Relaxed structures from a DFT study of the 180° domain wall on (10-10) in wurtzite Ga0.954B0.046N

They can include metastable forms and reference structures, such as a clean host or a free molecule. Learned potentials proposed many of the starting structures, and made any amorphous part.

The alloy with the wall at one place (B5Ga103N108), relaxed in r2SCAN+rVV10:
216
Lattice="10.2594 0 0 0 9.4431 0 -0.1407 1.5736 24.615" pbc="T T T"
N 2.743 5.446 0.678
N 7.94 2.266 0.938
N 7.915 5.434 0.942
Ga 4.714 5.452 0.928
N 2.854 8.571 0.934
N 2.788 2.243 0.954
Ga 4.775 2.236 0.995
Ga 9.91 2.216 0.963
Ga 9.883 5.483 0.971
Ga 4.789 8.571 0.982
N 8.2 8.564 1.01
B 9.843 8.561 0.969
N 0.158 0.464 1.706
Ga 2.185 3.883 1.719
Ga 2.118 7.014 1.694
N 0.159 7.223 1.704
Ga 2.115 0.643 1.776
Ga 7.381 0.672 1.826
N 0.253 3.857 1.812
N 5.358 3.867 1.809
Ga 7.294 3.851 1.795
Ga 7.356 7.02 1.826
N 5.444 0.666 1.888
N 5.416 7.003 1.859
Ga 9.871 0.634 3.608
N 2.794 0.692 3.609
N 7.928 3.849 3.631
Ga 9.863 3.85 3.631
N 2.793 3.872 3.584
Ga 4.727 3.857 3.644
N 2.786 6.973 3.557
Ga 9.87 7.056 3.603
Ga 4.73 0.668 3.713
N 7.931 0.673 3.675
Ga 4.724 7.013 3.694
N 7.926 7.019 3.669
N 0.229 2.248 4.496
Ga 2.166 2.28 4.5
N 5.367 2.278 4.54
Ga 7.301 2.273 4.535
N 0.223 5.45 4.508
Ga 2.159 5.429 4.527
Ga 7.303 5.424 4.542
N 5.369 5.423 4.552
N 0.302 8.563 4.568
Ga 2.243 8.55 4.551
Ga 7.238 8.566 4.599
N 5.27 8.56 4.802
N 2.808 2.278 6.341
Ga 4.732 2.219 6.362
N 7.924 2.257 6.372
Ga 9.868 2.251 6.351
N 2.804 5.425 6.373
N 7.926 5.44 6.379
Ga 9.87 5.448 6.366
Ga 4.73 5.478 6.371
N 3.078 8.56 6.358
B 4.72 8.563 6.372
N 7.978 8.564 6.371
Ga 9.888 8.564 6.373
N 5.262 0.473 7.119
N 5.26 7.221 7.131
N 0.282 0.69 7.223
Ga 2.269 0.667 7.228
Ga 7.263 0.661 7.21
N 0.211 3.845 7.23
N 5.339 3.846 7.236
N 0.291 7.007 7.244
Ga 7.258 7.032 7.221
Ga 2.188 3.837 7.262
Ga 7.318 3.847 7.251
Ga 2.275 7.037 7.272
Ga 5.342 0.654 9.099
N 7.315 0.701 9.137
Ga 5.335 7.043 9.115
N 7.309 6.996 9.15
Ga 0.273 0.697 9.154
N 2.235 0.693 9.165
Ga 0.241 3.841 9.174
N 2.213 3.821 9.217
Ga 5.387 3.842 9.17
N 7.359 3.845 9.182
Ga 0.275 7.004 9.176
N 2.24 7.027 9.23
N 4.76 2.247 10.014
N 4.769 5.439 10.023
Ga 7.942 8.572 10.045
Ga 2.837 2.23 10.105
Ga 7.952 2.257 10.055
N 9.898 2.259 10.072
Ga 2.84 5.417 10.068
Ga 7.955 5.434 10.051
N 9.887 5.429 10.052
Ga 2.834 8.617 10.134
N 4.748 8.576 10.07
N 9.892 8.576 10.071
Ga 0.323 2.23 11.9
Ga 5.327 2.232 11.874
N 7.274 2.257 11.88
Ga 0.268 5.421 11.884
N 2.209 5.42 11.901
Ga 5.403 5.431 11.869
N 7.341 5.425 11.903
Ga 0.314 8.613 11.903
Ga 5.333 8.601 11.901
N 7.279 8.581 11.879
N 2.288 2.052 12.008
N 2.28 8.791 12.022
Ga 2.831 3.79 12.803
N 4.766 3.845 12.772
Ga 7.954 3.82 12.8
N 9.907 3.825 12.78
Ga 2.829 7.048 12.807
N 4.762 6.996 12.794
Ga 7.957 7.022 12.807
N 9.908 7.016 12.783
B 2.832 10.145 12.793
N 4.488 10.145 12.785
Ga 7.938 10.143 12.789
N 9.853 10.145 12.788
N 2.29 10.148 14.352
Ga 0.26 3.84 14.619
N 2.194 3.842 14.617
Ga 5.401 3.839 14.606
Ga 0.26 7.002 14.621
N 2.194 6.996 14.618
Ga 5.401 7.001 14.619
Ga 0.323 10.145 14.558
Ga 5.316 10.146 14.57
N 7.264 10.144 14.59
N 7.341 3.817 14.653
N 7.341 7.025 14.658
Ga 2.825 2.244 15.48
N 9.901 2.245 15.513
N 4.768 2.274 15.538
Ga 2.832 5.418 15.518
N 4.769 5.417 15.513
Ga 7.964 5.42 15.537
N 9.897 5.42 15.534
Ga 2.827 8.602 15.465
N 4.768 8.573 15.537
N 9.899 8.599 15.506
Ga 7.958 2.211 15.569
Ga 7.957 8.634 15.567
N 2.147 2.243 17.322
N 2.206 5.42 17.344
Ga 5.396 5.418 17.337
N 2.145 8.604 17.295
Ga 0.193 2.236 17.362
Ga 5.447 2.229 17.354
Ga 0.267 5.422 17.363
N 7.338 5.42 17.363
Ga 0.193 8.609 17.353
Ga 5.449 8.617 17.351
N 7.419 2.051 17.469
N 7.419 8.794 17.465
Ga 2.824 3.83 18.245
N 4.776 3.824 18.234
Ga 2.828 7.026 18.217
N 4.78 7.019 18.225
N 4.723 10.144 18.243
Ga 7.964 3.792 18.264
N 9.897 3.841 18.279
N 9.892 7.008 18.27
Ga 7.962 7.054 18.259
Ga 2.809 10.133 18.255
B 7.966 10.14 18.256
N 9.623 10.14 18.27
N 7.415 10.137 19.804
N 2.194 7.008 20.042
Ga 5.444 10.14 20.012
Ga 0.266 3.84 20.115
Ga 5.386 3.846 20.067
N 7.325 3.85 20.076
N 2.206 3.863 20.099
Ga 0.261 7.014 20.102
Ga 5.392 6.999 20.058
N 7.33 7.001 20.072
Ga 0.197 10.137 20.065
N 2.149 10.116 20.08
Ga 7.966 2.238 20.903
N 4.767 8.59 20.946
Ga 7.97 8.602 20.923
N 4.778 2.249 20.958
Ga 2.83 2.255 20.963
N 9.89 2.254 21.033
N 4.751 5.424 20.96
Ga 7.965 5.426 20.977
N 9.911 5.43 21.018
Ga 2.826 5.471 21.009
Ga 2.825 8.539 21.009
N 9.908 8.588 21.068
N 7.336 2.233 22.752
N 2.182 2.262 22.785
Ga 5.397 2.261 22.794
Ga 5.31 5.439 22.809
N 7.245 5.434 22.782
Ga 5.335 8.559 22.787
N 7.276 8.598 22.756
Ga 0.249 2.236 22.886
Ga 0.319 5.476 22.853
N 2.277 5.654 22.911
N 2.275 8.345 22.906
Ga 0.315 8.555 22.926
Ga 7.917 3.851 23.62
B 2.855 7.007 23.645
N 4.497 7.008 23.603
Ga 7.899 7.008 23.626
Ga 2.805 10.085 23.645
N 4.752 3.831 23.676
Ga 2.784 3.896 23.65
N 9.904 3.87 23.661
N 9.834 6.997 23.682
N 4.771 10.14 23.672
Ga 7.983 10.127 23.692
N 9.954 10.123 23.938

The alloy with the wall at one place (B5Ga103N108), relaxed in r2SCAN+rVV10:
216
Lattice="10.2594 0 0 0 9.4431 0 -0.1407 1.5736 24.615" pbc="T T T"
N 2.74 5.446 0.679
N 7.936 2.265 0.944
N 7.911 5.434 0.948
Ga 4.71 5.452 0.935
N 2.85 8.57 0.935
N 2.784 2.242 0.955
Ga 4.771 2.236 1.002
Ga 9.906 2.215 0.968
Ga 9.879 5.483 0.976
Ga 4.785 8.571 0.989
N 8.196 8.564 1.016
B 9.839 8.561 0.974
N 0.153 0.464 1.712
Ga 2.179 3.883 1.72
Ga 2.114 7.014 1.696
N 0.153 7.223 1.71
Ga 2.11 0.642 1.778
Ga 7.376 0.672 1.832
N 0.247 3.857 1.817
N 5.353 3.866 1.816
Ga 7.289 3.85 1.802
Ga 7.351 7.02 1.833
N 5.437 0.666 1.898
N 5.41 7.003 1.869
Ga 9.86 0.634 3.61
N 2.784 0.693 3.61
N 7.916 3.849 3.639
Ga 9.85 3.849 3.633
N 2.783 3.872 3.584
Ga 4.716 3.857 3.647
N 2.776 6.973 3.558
Ga 9.858 7.057 3.605
Ga 4.719 0.667 3.72
N 7.92 0.673 3.682
Ga 4.713 7.014 3.702
N 7.915 7.02 3.677
N 0.217 2.247 4.5
Ga 2.157 2.281 4.504
N 5.355 2.278 4.548
Ga 2.15 5.427 4.531
N 0.211 5.45 4.51
Ga 7.292 2.272 4.551
N 5.356 5.422 4.562
Ga 7.292 5.425 4.556
N 0.293 8.564 4.575
Ga 2.237 8.551 4.556
Ga 7.23 8.566 4.615
N 5.257 8.56 4.819
Ga 9.85 2.25 6.346
N 2.781 2.28 6.342
Ga 4.712 2.223 6.36
N 7.897 2.255 6.386
N 2.778 5.423 6.374
N 7.896 5.441 6.393
Ga 9.849 5.447 6.355
Ga 4.711 5.474 6.372
N 3.055 8.559 6.358
B 4.705 8.563 6.374
N 7.951 8.566 6.385
Ga 9.868 8.565 6.369
N 5.254 0.478 7.152
Ga 2.22 0.67 7.247
N 5.252 7.217 7.167
N 0.269 0.689 7.262
Ga 7.221 0.658 7.26
N 0.205 3.847 7.251
Ga 2.146 3.838 7.29
N 5.331 3.843 7.278
Ga 7.275 3.846 7.29
N 0.272 7.005 7.275
Ga 2.222 7.034 7.287
Ga 7.22 7.037 7.27
N 2.784 0.694 9.089
Ga 4.712 0.652 9.051
N 7.881 0.696 9.085
Ga 9.835 0.698 9.071
N 2.763 3.823 9.142
Ga 4.702 3.841 9.109
N 7.899 3.844 9.118
Ga 9.838 3.846 9.088
Ga 4.707 7.049 9.069
N 7.887 7.003 9.094
Ga 9.841 6.999 9.085
N 2.773 7.027 9.152
N 5.314 2.242 10.006
N 0.208 2.269 9.989
Ga 7.261 2.265 10.022
N 0.197 5.423 10.009
Ga 2.133 5.426 10.019
N 5.331 5.447 9.978
Ga 7.265 5.428 10.016
N 0.203 8.573 9.998
Ga 7.268 8.573 10.035
Ga 2.136 2.222 10.054
Ga 2.131 8.619 10.066
N 5.326 8.576 10.06
N 7.96 2.258 11.84
Ga 9.896 2.255 11.833
N 2.778 5.421 11.848
Ga 4.712 5.432 11.834
Ga 9.831 5.422 11.845
Ga 9.896 8.588 11.842
Ga 4.64 2.215 11.863
N 7.893 5.425 11.861
Ga 4.638 8.62 11.889
N 7.963 8.583 11.851
N 2.681 2.044 11.961
N 2.679 8.799 11.969
N 0.456 10.146 12.645
N 0.198 3.846 12.72
Ga 2.166 3.788 12.719
N 5.308 3.821 12.702
Ga 7.299 3.82 12.734
N 0.197 6.995 12.722
N 5.307 7.02 12.728
Ga 7.298 7.023 12.744
Ga 2.163 7.051 12.721
B 2.09 10.145 12.704
N 5.366 10.146 12.736
Ga 7.306 10.145 12.724
N 2.303 10.147 14.365
N 2.236 3.842 14.642
Ga 5.381 3.836 14.648
N 2.237 6.997 14.642
Ga 0.339 10.146 14.581
N 7.366 10.145 14.648
Ga 0.265 3.847 14.653
N 7.354 3.816 14.686
Ga 0.265 6.995 14.654
Ga 5.384 7.005 14.663
N 7.356 7.027 14.695
Ga 5.4 10.146 14.653
Ga 2.845 8.61 15.445
Ga 2.844 2.236 15.46
N 9.924 2.247 15.509
Ga 2.85 5.419 15.514
N 4.776 5.417 15.528
Ga 7.973 5.419 15.531
N 9.903 5.42 15.543
N 9.923 8.598 15.501
Ga 7.995 2.226 15.579
N 4.781 2.266 15.556
N 4.782 8.582 15.555
Ga 7.996 8.62 15.577
N 2.169 2.241 17.317
N 2.22 5.42 17.346
N 2.167 8.606 17.291
Ga 0.219 2.234 17.368
Ga 5.469 2.232 17.375
Ga 0.285 5.422 17.375
Ga 5.418 5.418 17.353
N 7.356 5.42 17.369
Ga 0.219 8.611 17.358
Ga 5.471 8.616 17.371
N 7.439 2.054 17.48
N 7.439 8.792 17.476
Ga 2.837 3.828 18.243
N 4.79 3.825 18.242
Ga 2.841 7.027 18.215
N 4.795 7.018 18.233
Ga 7.979 3.793 18.271
N 9.913 3.838 18.28
N 9.908 7.011 18.27
Ga 7.976 7.053 18.265
Ga 2.826 10.133 18.255
N 4.741 10.144 18.253
B 7.982 10.14 18.261
N 9.641 10.14 18.271
N 7.429 10.137 19.811
N 2.206 7.009 20.043
Ga 5.458 10.14 20.024
Ga 0.278 3.839 20.12
Ga 5.398 3.847 20.077
N 2.218 3.863 20.1
N 7.336 3.85 20.083
Ga 0.273 7.015 20.106
Ga 5.404 6.998 20.068
N 7.342 7.001 20.079
Ga 0.209 10.137 20.069
N 2.161 10.116 20.081
Ga 7.976 2.238 20.909
Ga 7.98 8.602 20.929
N 4.787 2.25 20.966
Ga 2.839 2.255 20.966
N 9.9 2.254 21.036
N 4.759 5.424 20.968
Ga 7.975 5.426 20.985
N 9.92 5.43 21.02
Ga 2.834 5.472 21.011
Ga 2.834 8.539 21.011
N 4.776 8.59 20.953
N 9.918 8.589 21.072
N 7.34 2.233 22.757
N 2.186 2.261 22.787
Ga 5.402 2.261 22.802
Ga 5.314 5.439 22.817
N 7.249 5.434 22.787
Ga 5.34 8.559 22.795
N 7.281 8.598 22.761
Ga 0.253 2.236 22.892
Ga 0.324 5.476 22.859
N 2.281 5.654 22.913
N 2.279 8.345 22.909
Ga 0.32 8.555 22.932
Ga 7.918 3.851 23.626
B 2.858 7.007 23.648
N 4.5 7.008 23.61
Ga 7.901 7.008 23.632
Ga 2.808 10.085 23.647
N 4.755 3.831 23.683
Ga 2.786 3.896 23.652
N 9.906 3.87 23.666
N 9.837 6.997 23.687
N 4.774 10.14 23.68
Ga 7.984 10.127 23.697
N 9.955 10.123 23.944

The alloy with the wall at one place (B5Ga103N108), relaxed in r2SCAN+rVV10:
216
Lattice="10.2594 0 0 0 9.4431 0 -0.1407 1.5736 24.615" pbc="T T T"
N 2.737 5.445 0.681
N 7.933 2.265 0.942
N 7.907 5.433 0.945
Ga 4.707 5.451 0.934
N 2.847 8.57 0.937
N 2.781 2.242 0.957
Ga 4.768 2.235 1
Ga 9.903 2.215 0.966
Ga 9.875 5.483 0.974
Ga 4.782 8.57 0.988
N 8.193 8.563 1.014
B 9.835 8.56 0.972
N 0.15 0.464 1.711
Ga 2.177 3.883 1.721
Ga 2.111 7.013 1.697
N 0.151 7.222 1.709
Ga 2.108 0.642 1.779
Ga 7.374 0.671 1.831
Ga 7.287 3.85 1.801
N 0.245 3.856 1.816
N 5.352 3.866 1.814
Ga 7.349 7.019 1.831
N 5.436 0.665 1.896
N 5.409 7.003 1.867
Ga 9.861 0.633 3.609
N 2.785 0.692 3.61
N 7.918 3.848 3.637
Ga 9.851 3.849 3.633
N 2.784 3.871 3.584
Ga 4.716 3.856 3.645
N 2.777 6.972 3.558
Ga 9.859 7.056 3.605
Ga 4.72 0.666 3.718
N 7.922 0.672 3.68
Ga 4.714 7.013 3.7
N 7.916 7.019 3.674
N 0.219 2.246 4.5
Ga 2.159 2.281 4.504
N 5.358 2.278 4.545
Ga 7.295 2.271 4.549
N 0.213 5.45 4.511
Ga 2.153 5.427 4.531
N 5.358 5.422 4.559
Ga 7.295 5.424 4.554
N 0.295 8.563 4.574
Ga 2.239 8.55 4.556
Ga 7.233 8.565 4.613
N 5.26 8.559 4.817
Ga 9.855 2.249 6.347
N 2.786 2.279 6.342
Ga 4.717 2.223 6.357
N 7.903 2.255 6.383
N 2.783 5.423 6.374
N 7.902 5.441 6.39
Ga 9.854 5.447 6.358
Ga 4.716 5.474 6.369
N 3.06 8.559 6.357
B 4.71 8.562 6.37
N 7.957 8.565 6.382
Ga 9.873 8.565 6.369
N 5.262 0.478 7.147
Ga 2.228 0.669 7.247
N 5.259 7.216 7.163
N 0.277 0.688 7.264
Ga 7.229 0.657 7.257
N 0.212 3.845 7.255
Ga 2.153 3.837 7.291
N 5.339 3.843 7.274
Ga 7.283 3.846 7.287
N 0.278 7.006 7.278
Ga 2.228 7.034 7.288
Ga 7.228 7.036 7.268
Ga 4.722 0.652 9.043
N 2.795 0.694 9.089
N 7.894 0.696 9.079
Ga 9.845 0.698 9.073
N 2.772 3.822 9.142
Ga 4.711 3.841 9.102
N 7.909 3.845 9.113
Ga 9.846 3.843 9.092
Ga 4.715 7.048 9.062
N 7.898 7.001 9.089
Ga 9.849 7.001 9.088
N 2.782 7.026 9.152
N 5.331 2.241 9.995
N 0.218 2.265 10
Ga 7.283 2.264 10.023
N 0.207 5.423 10.009
Ga 2.145 5.425 10.026
N 5.34 5.447 9.974
Ga 7.279 5.427 10.018
N 0.214 8.576 10.008
N 5.343 8.575 10.048
Ga 7.289 8.572 10.036
Ga 2.149 2.221 10.06
Ga 2.144 8.618 10.072
Ga 4.66 2.218 11.838
Ga 9.918 2.244 11.844
N 7.963 2.259 11.84
Ga 4.715 5.432 11.822
Ga 9.84 5.421 11.838
N 7.967 8.581 11.849
N 2.773 5.421 11.856
N 7.894 5.424 11.861
Ga 4.659 8.615 11.864
Ga 9.919 8.598 11.852
N 2.693 2.051 11.96
N 2.692 8.791 11.969
N 5.321 3.822 12.718
N 5.323 7.019 12.743
N 0.496 10.145 12.736
B 2.143 10.145 12.738
Ga 7.288 10.144 12.741
N 0.217 3.847 12.751
Ga 2.149 3.79 12.757
Ga 7.27 3.82 12.75
N 0.217 6.992 12.753
Ga 2.148 7.048 12.761
Ga 7.27 7.022 12.759
N 5.377 10.145 12.758
N 2.702 10.147 14.311
Ga 4.671 10.146 14.55
N 7.979 10.145 14.533
Ga 9.911 10.146 14.514
N 2.793 3.835 14.578
Ga 4.723 3.83 14.579
N 7.898 3.823 14.598
Ga 9.829 3.85 14.578
N 2.792 7.003 14.58
Ga 4.722 7.011 14.593
N 7.899 7.019 14.604
Ga 9.828 6.99 14.578
Ga 2.133 2.241 15.402
Ga 2.162 5.418 15.449
N 5.324 5.417 15.446
N 0.174 8.573 15.441
Ga 2.13 8.604 15.386
Ga 7.343 2.213 15.505
N 0.177 2.271 15.452
N 5.354 2.253 15.471
N 0.189 5.42 15.464
Ga 7.29 5.42 15.457
N 5.354 8.594 15.471
Ga 7.344 8.632 15.503
N 2.164 8.6 17.338
Ga 0.172 2.237 17.385
N 2.162 2.246 17.366
Ga 5.425 2.23 17.402
Ga 0.247 5.422 17.4
N 2.223 5.419 17.378
Ga 5.376 5.418 17.377
N 7.356 5.42 17.389
Ga 0.173 8.608 17.372
Ga 5.429 8.616 17.4
N 7.428 2.045 17.489
N 7.428 8.799 17.484
Ga 2.824 3.829 18.246
N 4.768 3.824 18.244
Ga 2.828 7.024 18.217
N 4.773 7.018 18.235
Ga 7.961 7.058 18.248
B 7.97 10.14 18.245
Ga 7.962 3.787 18.254
N 9.888 3.839 18.284
N 9.884 7.01 18.274
Ga 2.808 10.133 18.261
N 4.715 10.144 18.26
N 9.62 10.14 18.265
N 7.417 10.137 19.812
N 2.194 7.006 20.05
Ga 5.451 10.14 20.03
Ga 0.268 3.839 20.123
Ga 5.39 3.846 20.081
N 7.325 3.848 20.076
N 2.206 3.864 20.108
Ga 0.263 7.015 20.109
Ga 5.396 6.998 20.072
N 7.33 7.002 20.072
Ga 0.202 10.136 20.071
N 2.15 10.116 20.092
Ga 7.965 2.238 20.905
Ga 7.968 8.601 20.925
N 4.776 2.25 20.965
Ga 2.827 2.256 20.969
N 9.889 2.253 21.034
N 4.748 5.424 20.966
Ga 7.963 5.426 20.975
N 9.908 5.429 21.019
Ga 2.822 5.471 21.014
Ga 2.822 8.537 21.014
N 4.766 8.589 20.952
N 9.906 8.588 21.07
N 7.333 2.233 22.756
N 2.178 2.261 22.792
Ga 5.395 2.261 22.802
Ga 5.307 5.438 22.817
N 7.242 5.434 22.782
Ga 5.333 8.558 22.795
N 7.273 8.597 22.759
Ga 0.245 2.235 22.891
Ga 0.316 5.475 22.857
N 2.273 5.654 22.917
N 2.272 8.344 22.912
Ga 0.312 8.555 22.93
Ga 7.912 3.851 23.623
B 2.85 7.007 23.65
N 4.493 7.007 23.609
Ga 7.895 7.007 23.629
Ga 2.8 10.084 23.648
N 4.748 3.831 23.682
Ga 2.779 3.896 23.654
N 9.899 3.869 23.664
N 9.83 6.997 23.685
N 4.767 10.14 23.679
Ga 7.978 10.126 23.695
N 9.949 10.123 23.943
